Relaxed structures: amorphous SiO2/HfO2 with an oxide layer of 50% Tc and 50% Y

Each slab has the added oxide between SiO2 below and HfO2 above. Learned potentials melted, quenched and relaxed it. DFT then relaxed only its middle, for up to 12 steps.

A slab (Hf24O116Si24Tc4Y4), relaxed in r2SCAN:
172
Lattice="10.5 0 0 0 10.5 0 0 0 31" pbc="T T F"
O 7.251 0.693 5.387
O 0.292 7.362 5.418
O 4.544 0.043 5.47
O 1.915 9.595 5.542
O 9.718 9.804 5.503
O 3.735 7.748 5.612
O 0.119 4.393 5.835
O 5.562 2.706 5.86
Si 5.759 1.071 6.024
Si 0.486 8.895 5.987
Si 3.477 9.357 5.992
Si 8.717 0.44 6.119
O 9.642 1.796 6.117
O 4.323 5.068 6.117
Si 0.344 5.976 6.314
Si 3.5 6.407 6.574
Si 5.507 4.121 6.732
Si 10.071 3.192 6.829
O 1.92 6.02 6.792
O 6.832 5.11 6.864
O 9.479 6.137 7.244
O 5.866 0.78 7.62
O 8.721 3.647 7.594
O 0.529 8.757 7.621
O 3.595 9.379 7.621
O 8.28 10.356 7.59
Si 8.234 5.179 7.731
O 0.654 3.058 8.046
O 4.152 6.838 8.001
O 6.113 8.684 8.007
O 5.189 3.599 8.24
Si 6.819 10.139 8.273
Si 4.563 8.34 8.425
O 0.574 0.648 8.617
Si 0.458 9.596 8.993
Si 0.225 2.069 9.284
O 7.851 5.28 9.286
Si 4.836 3.785 9.791
O 6.874 10.261 9.9
O 9.301 2.064 9.989
O 3.228 3.669 10.031
O 4.386 8.466 10.009
O 9.655 9.573 9.95
O 1.664 9.244 10.05
O 5.17 5.31 10.312
O 8.783 7.308 10.308
O 1.18 2.247 10.611
O 5.571 2.733 10.727
Si 8.41 5.805 10.689
Si 9.371 8.514 11.136
Si 2.29 3.223 11.246
O 9.696 5.113 11.311
Si 6.946 10.177 11.509
Si 4.405 8.49 11.586
Si 1.447 9.279 11.68
Si 5.653 5.7 11.787
O 7.247 5.902 11.803
O 0.26 8.128 11.896
Y 9.612 1.438 12.025
O 1.595 4.471 11.993
O 8.21 9.241 12.015
O 5.507 9.592 12.089
O 7.244 1.064 12.266
O 4.86 7.075 12.251
O 2.972 8.907 12.262
O 0.849 0.063 12.403
O 3.079 2.358 12.396
Si 0.068 4.606 12.598
Y 5.448 2.39 12.769
O 9.955 3.208 13.044
O 5.311 4.645 12.954
O 0.174 5.672 13.804
Si 2.891 2.158 14.093
O 4.072 1.013 14.215
O 9.164 0.671 14.497
O 1.478 1.669 14.648
O 6.958 2.48 14.58
O 3.354 3.599 14.623
O 2.944 7.266 14.637
Y 4.343 5.557 14.75
O 0.271 8.698 14.751
O 6.432 10.237 14.8
Y 4.127 9.322 14.873
Hf 1.041 6.963 14.988
Tc 7.559 0.982 15.158
Hf 0.647 0.005 15.374
O 5.679 7.276 15.486
O 5.396 3.997 16.16
O 2.459 9.956 16.195
O 7.597 5.207 16.373
O 7.694 1.144 16.823
Si 6.117 8.088 16.808
O 1.074 6.511 16.905
O 7.579 8.765 16.869
O 3.509 5.325 16.982
O 4.882 9.123 16.995
O 10.183 10.454 17.049
Tc 4.697 4.087 17.733
O 4.037 2.582 17.991
Tc 7.766 5.642 17.978
O 9.009 6.954 18.012
O 8.995 4.032 18.14
O 6.289 7.006 18.163
Hf 9.03 9.35 18.15
Hf 3.133 9.768 18.162
Hf 2.269 6.173 18.42
O 6.284 4.335 18.534
O 2.934 7.907 18.781
O 1.645 0.006 19.231
O 4.433 0.261 19.199
O 9.942 1.58 19.249
O 3.914 4.995 19.397
O 7.861 10.194 19.424
Tc 8.909 2.899 19.538
O 0.785 5.644 19.722
O 7.37 2.32 19.791
O 10.036 8.633 19.798
O 7.928 5.587 19.858
Hf 9.573 6.786 20.273
Hf 6.142 7.176 20.385
O 5.219 8.726 20.817
Hf 1.131 0.785 20.903
O 1.491 2.718 20.852
O 9.482 3.58 21.006
Hf 4.688 0.36 21.093
O 4.728 2.43 21.068
O 7.881 7.841 21.062
Hf 8.132 9.866 21.35
Hf 4.472 4.288 21.381
Hf 0.992 4.494 21.475
O 5.875 5.692 21.676
O 9.817 0.371 21.813
O 2.813 0.372 21.878
O 6.545 0.404 21.916
O 2.778 5.278 21.872
O 10.028 5.909 21.959
O 1.074 4.333 23.569
O 4.573 4.331 23.567
O 8.07 4.333 23.57
O 1.075 9.583 23.566
O 4.572 9.58 23.567
O 8.071 9.583 23.564
O 1.074 1.61 23.761
O 4.572 1.607 23.762
O 8.072 1.609 23.761
O 1.072 6.858 23.76
O 4.572 6.855 23.761
O 8.072 6.858 23.761
Hf 9.822 0.495 24.048
Hf 2.821 5.742 24.05
Hf 2.822 0.492 24.052
Hf 6.322 0.492 24.052
Hf 6.321 5.742 24.052
Hf 9.821 5.743 24.052
Hf 1.073 8.328 25.148
Hf 8.073 8.328 25.148
Hf 1.074 3.078 25.152
Hf 4.573 3.077 25.15
Hf 8.073 3.078 25.152
Hf 4.573 8.326 25.151
O 2.823 4.369 25.523
O 6.32 4.369 25.524
O 9.822 4.372 25.525
O 2.822 9.619 25.524
O 6.323 9.619 25.523
O 9.821 9.621 25.518
O 2.822 1.928 25.579
O 6.323 1.928 25.578
O 9.822 1.93 25.576
O 2.821 7.178 25.575
O 6.322 7.178 25.577
O 9.822 7.181 25.576

A slab (Hf24O116Si24Tc4Y4), relaxed in r2SCAN:
172
Lattice="10.5 0 0 0 10.5 0 0 0 31" pbc="T T F"
O 6.674 5.241 5.365
O 9.338 4.465 5.506
O 5.724 2.921 5.609
O 8.583 6.984 5.595
O 5.652 0.36 5.739
O 3.814 4.537 5.82
O 0.122 8.522 5.837
O 7.84 9.416 5.833
O 0.932 2.723 5.882
Si 8.158 5.497 5.995
O 5.369 8.294 5.985
O 1.144 0.239 6.08
Si 5.435 4.437 6.064
O 3.397 1.702 6.172
O 3.029 6.829 6.201
Si 9.041 8.372 6.251
Si 5.002 1.686 6.355
Si 6.322 9.556 6.399
Si 0.051 3.935 6.459
Si 1.845 1.586 6.582
O 1.177 5.092 6.682
O 2.973 9.179 6.726
Si 1.333 9.261 6.683
Si 2.759 5.348 6.783
Si 4.019 7.942 6.817
O 5.596 4.886 7.626
O 8.157 5.403 7.622
O 5.412 1.902 7.9
O 9.838 3.473 7.854
O 8.956 8.503 7.873
O 6.14 9.698 8.017
O 1.737 1.59 8.202
O 0.969 8.95 8.24
O 4.577 7.365 8.254
O 3.217 5.222 8.365
Si 8.679 4.283 8.672
Si 4.744 5.787 8.679
O 9.903 0.354 8.935
Si 9.995 9.21 8.885
O 7.448 3.324 9.131
Si 6.31 2.195 9.214
Si 0.78 1.15 9.468
Si 6.182 9.924 9.593
O 7.002 0.824 9.761
O 9.274 5.107 9.938
O 5.189 5.641 10.192
O 5.249 2.736 10.258
O 9.748 8.482 10.284
O 4.746 10.2 10.322
O 6.819 8.649 10.371
O 1.523 10.487 10.36
O 0.533 2.336 10.547
O 2.935 3.017 11.283
Si 9.781 5.153 11.447
Si 4.491 2.833 11.645
O 0.67 4.426 11.754
Si 4.976 5.722 11.814
Si 1.44 2.837 11.939
Si 9.755 8.244 11.863
Si 4.546 10.322 11.94
Si 6.724 8.283 11.964
Si 1.577 10.266 11.958
O 10.13 6.64 12.079
O 6.181 6.774 12.248
O 8.546 4.458 12.323
O 3.538 6.207 12.282
O 3.076 9.733 12.281
O 4.668 1.392 12.437
O 5.151 4.159 12.38
O 8.271 8.439 12.503
O 0.426 9.199 12.461
O 5.725 9.405 12.622
O 1.363 1.224 12.671
O 1.79 3.412 13.517
Y 1.894 5.645 13.451
Tc 8.246 4.122 14.108
O 7.596 2.576 14.457
O 1.706 7.613 14.532
O 7.261 5.307 14.737
O 9.775 4.266 14.793
O 2.749 10.18 14.875
Y 2.131 1.81 14.977
O 2.807 5.327 15.455
Tc 2.628 8.624 15.627
O 4.167 7.988 15.828
O 0.516 1.315 16.126
O 10.492 6.479 16.301
O 4.882 0.835 16.391
O 3.354 3.084 16.35
Y 7.026 1.142 16.53
O 5.091 5.318 16.898
Tc 3.485 4.906 17.022
O 1.875 8.773 17.133
O 0.712 3.93 17.278
O 8.684 2.222 17.529
O 8.565 4.859 17.465
Tc 10.199 5.343 17.505
Hf 4.264 1.935 17.831
O 7.307 10.106 17.856
Hf 0.107 1.781 17.983
O 6.163 2.616 18.034
O 2.695 6.116 17.988
O 2.231 1.359 18.573
O 3.592 3.837 18.658
O 0.045 6.031 19.06
Hf 7.805 3.18 19.178
O 9.91 0.449 19.325
O 10.042 3.076 19.622
Hf 7.971 10.059 19.648
O 3.8 8.707 19.699
O 4.352 1.343 19.837
O 8.799 8.319 19.858
O 8.254 4.953 20.068
Hf 2.653 10.318 20.148
Y 2.35 6.894 20.192
Hf 2.67 2.962 20.342
O 7.773 1.566 20.393
O 1.233 8.978 20.429
O 1.633 4.552 20.642
O 6.314 3.502 20.896
O 6.168 6.902 20.898
O 1.475 1.458 21.044
O 6.3 10.087 20.959
Hf 10.162 4.986 21.106
Hf 9.958 1.544 21.208
Hf 10.048 8.32 21.337
Hf 5.011 8.458 21.319
Hf 5.621 1.603 21.374
O 0.693 6.694 21.505
Hf 6.979 5.329 21.569
O 3.917 2.952 21.821
O 3.678 6.974 21.834
O 3.759 10.232 21.837
O 9.221 10.223 21.814
O 9.227 3.312 21.943
O 8.77 6.51 21.917
O 5.097 1.47 23.473
O 10.349 1.478 23.477
O 5.091 4.973 23.468
O 10.342 4.987 23.474
O 5.099 8.468 23.476
O 10.351 8.492 23.485
O 2.568 1.476 23.669
O 7.818 1.477 23.673
O 2.562 4.976 23.661
O 7.814 4.982 23.668
O 2.569 8.479 23.672
O 7.821 8.481 23.68
Hf 3.678 3.227 23.95
Hf 8.928 3.231 23.954
Hf 3.682 6.725 23.951
Hf 8.932 6.731 23.964
Hf 3.684 10.227 23.956
Hf 8.937 10.231 23.968
Hf 1.095 1.48 25.062
Hf 6.344 1.474 25.061
Hf 1.094 4.98 25.057
Hf 6.34 4.975 25.056
Hf 1.1 8.481 25.067
Hf 6.345 8.474 25.064
O 5.043 3.226 25.426
O 10.294 3.239 25.428
O 5.047 6.719 25.43
O 10.302 6.735 25.438
O 5.048 10.223 25.434
O 10.3 10.239 25.448
O 2.238 3.23 25.48
O 7.485 3.228 25.479
O 2.244 6.726 25.479
O 7.49 6.724 25.488
O 2.243 10.232 25.485
O 7.49 10.228 25.491

A slab (Hf24O116Si24Tc4Y4), relaxed in r2SCAN:
172
Lattice="10.5 0 0 0 10.5 0 0 0 31" pbc="T T F"
O 9.456 5.36 5.389
O 6.75 5.894 5.41
O 4.896 7.964 5.384
O 4.37 0.25 5.685
O 0.571 7.324 5.685
O 1.628 4.806 5.771
O 4.18 5.397 5.843
O 2.514 9.02 5.786
Si 5.356 6.507 6.003
O 3.513 2.834 6.13
Si 0.357 5.767 6.124
Si 4.083 9.208 6.109
O 0.042 10.028 6.139
O 6.089 2.103 6.151
Si 8.049 5.33 6.215
Si 1.043 8.726 6.345
Si 3.06 4.377 6.443
Si 4.574 1.642 6.503
O 7.927 3.803 6.724
O 8.487 1.21 6.921
Si 7.349 2.369 7.132
Si 9.803 0.37 7.343
O 8.207 6.273 7.536
O 5.62 6.753 7.586
O 0.142 5.611 7.745
O 4.476 9.098 7.69
O 1.114 8.47 7.938
O 0.369 1.413 8.047
O 4.504 1.344 8.107
O 2.906 4.525 8.067
Si 4.758 7.742 8.523
O 9.441 9.755 8.472
Si 9.351 6.058 8.65
O 6.78 2.412 8.668
O 3.315 7.041 8.69
Si 0.017 8.71 9.095
Si 5.503 1.596 9.35
Si 3.18 5.534 9.297
Si 0.576 2.035 9.473
O 9.719 7.393 9.466
O 2.158 1.868 9.626
O 0.184 3.564 9.702
O 5.645 7.736 9.841
O 8.826 5.169 9.909
O 6.2 0.333 10.076
O 4.396 5.12 10.334
O 1.896 5.465 10.256
O 0.829 9.272 10.417
O 10.189 1.264 10.57
O 4.481 2.119 10.557
Si 9.732 4.228 10.845
Si 2.935 1.878 11.011
Si 5.571 8.022 11.421
O 4.522 9.286 11.547
O 8.827 3.128 11.602
Si 5.875 10.269 11.577
Si 1.868 4.766 11.709
O 2.341 0.615 11.891
O 2.374 3.166 11.9
O 6.855 8.954 11.851
Si 1.193 9.845 11.905
Si 9.617 1.675 12.045
O 0.267 4.845 11.997
Si 4.604 5.265 11.984
O 5.319 6.701 12.271
O 5.722 0.9 12.648
O 3.05 5.443 12.598
O 10.273 10.463 12.556
O 5.465 4.12 12.671
O 8.298 1.129 12.902
O 1.682 8.772 12.97
O 0.074 2.232 13.283
Y 6.504 2.497 13.595
Tc 9.506 0.589 14.423
Y 1.964 2.318 14.393
O 4.251 2.047 14.46
O 8.708 9.659 14.749
O 4.112 9.741 14.789
O 0.705 0.359 15.006
Y 1.746 8.696 15.079
O 8.76 1.916 15.191
O 6.256 1.016 15.538
O 1.968 4.071 15.524
Tc 4.568 0.663 15.615
O 2.344 6.701 16.022
O 2.897 1.263 16.263
Si 2.563 5.155 16.496
O 0.149 8.203 16.652
O 4.191 4.957 16.772
O 9.348 0.326 17.042
O 2.559 9.126 17.188
O 4.686 0.064 17.388
O 6.703 4.689 17.428
O 0.929 1.898 17.678
O 5.354 7.21 17.708
Hf 1.608 7.51 17.852
O 1.911 5.29 18.028
O 8.87 2.836 18.08
Tc 5.407 5.555 18.055
Hf 2.458 0.42 18.184
Tc 9.825 1.48 18.28
Y 9.239 8.911 18.273
O 7.098 8.655 19.024
O 0.727 10.136 19.019
O 0.042 7.322 19.141
Hf 5.445 9.816 19.151
O 3.346 1.883 19.259
O 4.374 4.928 19.374
O 8.942 0.363 19.464
O 6.421 0.916 19.459
O 6.838 6.045 19.619
O 2.897 7.23 19.576
O 3.436 9.855 19.808
O 0.089 1.998 20.115
Hf 2.35 5.214 20.081
O 0.259 5.045 20.394
Hf 7.074 7.704 20.849
O 5.332 8.699 20.94
O 9.067 8.654 20.886
O 5.665 3.24 21.032
Hf 10.478 10.451 21.009
Hf 7.007 1.658 21.144
Hf 10.428 7.105 21.094
Hf 3.488 1.973 21.154
O 8.391 3.392 21.235
O 2.219 3.587 21.238
Hf 6.84 4.772 21.236
Hf 3.188 8.377 21.194
O 1.218 8.79 21.331
Hf 10.445 3.424 21.428
O 1.792 0.937 21.744
O 8.57 6.249 21.707
O 1.925 6.423 21.716
O 5.191 0.93 21.789
O 8.792 0.864 21.84
O 5.58 6.252 21.796
O 0.013 4.739 23.366
O 3.519 4.74 23.367
O 7.013 4.737 23.369
O 0.012 9.989 23.365
O 3.522 9.989 23.367
O 7.013 9.988 23.37
O 0.012 2.013 23.558
O 3.515 2.014 23.56
O 7.012 2.012 23.566
O 0.014 7.264 23.557
O 3.517 7.264 23.561
O 7.015 7.263 23.563
Hf 1.764 0.9 23.849
Hf 1.765 6.15 23.849
Hf 5.263 0.897 23.854
Hf 8.762 0.898 23.852
Hf 5.265 6.147 23.853
Hf 8.763 6.149 23.851
Hf 0.013 3.484 24.947
Hf 3.514 3.484 24.95
Hf 0.016 8.734 24.948
Hf 7.013 3.483 24.953
Hf 3.518 8.734 24.95
Hf 7.016 8.733 24.952
O 1.763 4.776 25.319
O 5.263 4.774 25.326
O 8.762 4.776 25.323
O 1.765 10.026 25.318
O 5.264 10.024 25.328
O 8.764 10.026 25.325
O 1.762 2.336 25.373
O 5.261 2.333 25.38
O 8.764 2.335 25.377
O 1.765 7.586 25.375
O 5.266 7.583 25.379
O 8.767 7.585 25.375

A slab (Hf24O116Si24Tc4Y4), relaxed in r2SCAN:
172
Lattice="10.5 0 0 0 10.5 0 0 0 31" pbc="T T F"
O 3.771 7.743 5.378
O 9.585 5.311 5.481
O 9.465 2.635 5.604
O 9.933 0.17 5.656
O 1.26 6.575 5.655
O 5.697 9.625 5.658
O 1.648 9.165 5.755
O 7.476 1.032 6.019
O 9.752 8.157 6.034
O 6.062 6.858 6.149
Si 2.315 7.725 6.074
Si 10.224 6.617 6.219
Si 5.131 8.196 6.165
Si 9.016 1.282 6.372
O 4.958 1.707 6.355
Si 9.757 3.975 6.409
Si 0.182 9.459 6.372
Si 6.038 0.501 6.481
O 5.662 4.224 6.723
O 0.708 3.971 7.126
Si 4.71 3.021 7.293
O 3.136 3.356 7.321
Si 5.891 5.716 7.323
O 8.655 4.036 7.598
O 2.402 7.455 7.684
O 4.741 8.423 7.735
O 9.818 6.382 7.791
O 0.458 9.829 7.947
O 6.136 0.165 8.041
O 9.345 1.273 7.993
Si 1.774 3.389 8.191
O 4.539 5.926 8.214
O 7.151 5.95 8.312
Si 8.667 5.42 8.432
Si 3.788 7.325 8.491
O 1.317 1.88 8.622
Si 0.189 0.711 8.781
O 5.104 2.772 8.837
O 1.793 4.348 9.534
Si 5.806 10.354 9.581
O 4.205 10.095 9.908
O 8.941 5.443 10.005
O 3.669 7.499 10.05
O 6.631 9.065 10.142
O 0.233 0.337 10.352
O 6.309 1.155 10.436
Si 5.502 2.559 10.369
O 6.341 3.845 10.864
O 6.173 6.568 10.885
Si 3.587 8.901 10.864
O 1.976 8.899 11.117
Si 1.517 4.229 11.154
O 4.26 2.409 11.375
Si 6.22 8.107 11.38
O 1.645 2.669 11.474
Si 9.324 5.594 11.57
Si 1.13 10.246 11.584
O 0.031 4.514 11.699
Si 6.405 5.21 11.725
O 4.791 8.665 11.972
O 2.526 0.476 12.08
O 2.648 5.002 12.051
Si 2.917 2.025 12.197
O 9.922 6.942 12.153
O 7.91 5.203 12.369
O 7.317 8.088 12.564
O 5.16 5.211 12.832
O 0.221 9.866 12.818
Si 3.521 5.767 13.211
O 2.891 7.229 13.364
Y 0.688 7.922 13.508
O 3.131 2.525 13.686
O 7.499 10.184 13.893
Si 7.652 8.457 14.074
Y 4.747 3.31 14.632
O 9.548 1.403 14.82
O 3.741 5.262 14.776
O 9.072 8.216 14.79
O 6.943 2.277 14.896
Tc 7.981 0.913 15.074
O 4.498 0.817 15.249
O 6.57 7.947 15.16
O 2.001 10.04 15.205
O 1.062 6.843 15.602
Tc 3.371 10.381 16.126
Y 4.899 6.806 16.2
O 4.122 8.884 16.525
O 7.902 0.045 16.554
O 5.766 4.605 16.601
O 3.782 3.005 16.667
O 1.033 4.46 16.765
Y 8.165 8.098 17.024
Tc 1.149 6.069 17.143
O 2.834 6.602 17.532
O 2.914 0.693 17.571
O 6.084 1.908 17.575
O 9.996 6.816 17.603
Tc 5.152 3.365 17.713
O 6.428 7.109 17.68
O 3.773 3.363 19.05
O 6.028 3.803 19.235
O 1.141 5.694 19.18
O 8.335 8.309 19.277
O 8.263 0.452 19.421
O 1.05 0.409 19.455
O 1.062 2.904 19.491
O 4.632 5.853 19.456
O 1.179 8.154 19.529
O 4.592 8.363 19.544
O 8.349 2.938 19.566
O 8.14 5.817 19.561
O 4.726 0.861 19.667
Hf 2.746 1.584 19.709
Hf 6.649 1.632 19.824
Hf 6.36 6.903 19.76
Hf 9.918 6.879 19.797
Hf 2.952 7.001 19.811
Hf 9.938 1.626 19.955
Hf 4.642 4.319 20.91
Hf 1.184 4.254 20.972
Hf 8.124 4.354 20.991
Hf 1.151 9.525 21.008
Hf 8.211 9.518 20.976
Hf 4.687 9.701 21.018
O 2.863 0.169 21.188
O 6.529 0.176 21.245
O 2.858 5.447 21.154
O 9.992 5.391 21.177
O 6.343 5.438 21.276
O 9.907 0.167 21.364
O 2.936 2.871 21.391
O 6.393 2.863 21.447
O 9.878 8.125 21.433
O 6.51 8.174 21.38
O 9.976 2.893 21.52
O 2.907 8.17 21.482
O 1.171 4.043 23.111
O 4.677 4.042 23.105
O 8.175 4.043 23.108
O 1.176 9.293 23.121
O 4.678 9.294 23.121
O 8.18 9.297 23.122
O 1.175 1.516 23.308
O 4.676 1.514 23.308
O 8.176 1.515 23.315
O 1.177 6.768 23.309
O 4.677 6.768 23.304
O 8.176 6.77 23.31
Hf 2.926 2.632 23.591
Hf 6.426 2.631 23.593
Hf 9.925 2.633 23.597
Hf 2.928 7.885 23.602
Hf 6.427 7.886 23.601
Hf 9.927 7.886 23.603
Hf 1.176 0.05 24.704
Hf 4.675 0.049 24.705
Hf 8.176 0.047 24.708
Hf 1.176 5.296 24.695
Hf 4.676 5.295 24.69
Hf 8.174 5.295 24.693
O 2.926 1.199 25.126
O 6.423 1.196 25.129
O 9.927 1.198 25.13
O 2.927 4.003 25.06
O 6.425 4.001 25.062
O 9.922 4.003 25.068
O 2.928 6.444 25.123
O 6.424 6.442 25.122
O 9.926 6.443 25.123
O 2.926 9.255 25.075
O 6.427 9.253 25.077
O 9.929 9.255 25.078

A slab (Hf24O116Si24Tc4Y4), relaxed in r2SCAN:
172
Lattice="10.5 0 0 0 10.5 0 0 0 31" pbc="T T F"
O 0.125 0.099 5.386
O 0.422 7.996 5.443
O 2.744 9.601 5.593
O 8.546 9.056 5.689
O 8.246 1.367 5.81
Si 1.164 9.407 5.851
O 7.656 3.997 5.995
O 8.871 6.288 5.953
Si 9.131 0.048 6.092
Si 9.46 7.758 6.173
O 4.395 0.877 6.543
O 6.388 6.367 6.53
O 4.925 8.612 6.607
Si 7.702 5.45 6.729
Si 7.792 2.586 6.8
Si 3.871 9.848 6.777
O 3.899 6.18 7.25
Si 5.206 7.167 7.29
O 3.931 3.467 7.354
O 6.352 2.299 7.453
O 1.158 9.436 7.463
Si 4.771 2.083 7.586
O 9.299 10.493 7.722
O 9.624 7.905 7.809
O 8.867 2.793 8.011
Si 3.706 4.853 8.186
O 7.91 5.144 8.334
Si 10.282 9.322 8.269
O 3.472 9.816 8.365
O 2.251 5.004 8.884
O 5.641 7.363 8.855
O 4.45 1.598 9.099
Si 8.786 3.986 9.122
O 10.267 4.507 9.414
O 4.688 5.035 9.482
Si 4.408 10.475 9.535
O 5.955 9.962 9.689
O 0.123 9.424 9.818
Si 1.267 4.256 9.91
Si 5.069 6.496 10.118
O 1.735 2.774 10.196
O 8.053 3.537 10.473
O 8.379 9.258 10.78
O 3.844 7.31 10.886
Si 7.018 10.067 10.926
O 3.684 10.452 10.938
O 7.261 1.147 11.175
O 6.206 6.155 11.208
Si 10.022 8.92 11.237
O 1.297 5.074 11.37
Y 3.093 1.89 11.527
O 9.794 1.919 11.621
Si 8.2 2.384 11.606
O 9.718 7.363 11.658
O 1.401 8.576 11.684
Si 2.777 7.918 11.995
O 6.233 9.55 12.282
O 3.228 3.972 12.5
O 10.004 9.968 12.558
Si 0.001 1.032 12.772
Si 6.457 5.922 12.781
O 1.609 0.985 12.896
O 7.827 2.947 13.043
O 8.07 5.794 13.001
O 2.491 6.625 13.026
Tc 1.756 4.935 13.146
Si 9.334 6.857 13.128
O 3.724 8.849 13.083
Si 5.363 8.744 13.326
O 0.676 3.571 13.448
O 5.741 4.678 13.493
O 5.827 7.229 13.514
O 10.497 5.877 13.739
O 4.084 1.737 13.756
O 8.894 8.066 14.088
O 9.785 1.271 14.229
Hf 4.341 3.614 14.324
Y 9.131 3.948 14.351
Y 2.981 0.12 14.613
O 2.631 4.667 14.75
O 5.46 9.419 14.826
Hf 9.439 9.845 14.844
O 0.801 9.444 15.385
O 1.647 1.756 15.572
O 8.389 5.383 15.703
O 1.852 7.146 15.737
O 6.945 7.595 16.158
O 4.793 3.311 16.261
Si 5.713 8.612 16.253
O 8.605 10.303 16.497
O 10.3 3.527 16.578
Si 8.159 6.613 16.647
O 9.585 7.65 16.642
O 3.814 0.62 16.835
Tc 0.895 8.012 16.762
O 4.251 8.124 16.779
Tc 1.055 2.461 17.003
O 5.987 9.674 17.451
O 1.696 9.354 17.737
Hf 4.337 2.288 17.805
O 2.404 3.258 17.76
O 0.509 1.278 18.094
O 7.831 6.146 18.139
O 1.057 6.948 18.158
Hf 4.03 9.542 18.241
Y 7.84 10.278 18.448
O 6.235 1.759 18.543
O 3.184 0.816 19.327
O 8.33 1.788 19.526
O 2.869 8.361 19.631
O 7.793 8.364 19.667
O 4.658 3.204 19.845
O 2.446 5.13 19.797
O 9.777 10.119 19.765
O 6.842 4.327 19.909
Hf 1.327 10.187 19.898
Hf 7.203 6.513 19.987
O 5.154 9.469 19.973
Tc 6.747 2.615 20.153
Hf 1.363 6.787 20.162
O 9.946 6.585 20.314
O 5.215 6.544 20.597
O 0.859 1.276 20.968
Hf 3.845 4.921 21.043
O 0.782 8.624 21.049
Hf 9.399 1.238 21.241
Hf 3.76 1.494 21.197
O 5.815 1.536 21.212
Hf 4.163 8.348 21.213
Hf 9.243 8.387 21.174
O 7.971 2.808 21.602
O 2.842 6.691 21.746
O 3.001 10.137 21.692
O 2.952 3.197 21.772
O 7.92 6.845 21.784
O 8.29 10.184 21.803
O 4.103 1.411 23.385
O 9.355 1.412 23.397
O 4.103 4.918 23.39
O 9.354 4.915 23.398
O 4.102 8.411 23.387
O 9.355 8.409 23.397
O 1.576 1.411 23.583
O 6.828 1.412 23.587
O 1.573 4.915 23.578
O 6.829 4.913 23.587
O 1.573 8.409 23.584
O 6.827 8.413 23.59
Hf 2.692 3.164 23.865
Hf 7.945 3.162 23.878
Hf 2.693 6.662 23.87
Hf 7.945 6.664 23.881
Hf 2.691 10.16 23.867
Hf 7.943 10.163 23.879
Hf 0.11 1.411 24.978
Hf 5.353 1.411 24.972
Hf 0.111 4.911 24.979
Hf 5.357 4.912 24.975
Hf 0.108 8.409 24.982
Hf 5.353 8.412 24.976
O 4.06 3.163 25.339
O 4.059 6.671 25.348
O 4.06 10.164 25.34
O 1.258 3.164 25.394
O 6.502 3.162 25.399
O 9.315 3.162 25.352
O 1.257 6.657 25.401
O 6.501 6.661 25.403
O 9.312 6.668 25.358
O 1.258 10.159 25.4
O 6.502 10.163 25.403
O 9.316 10.164 25.351
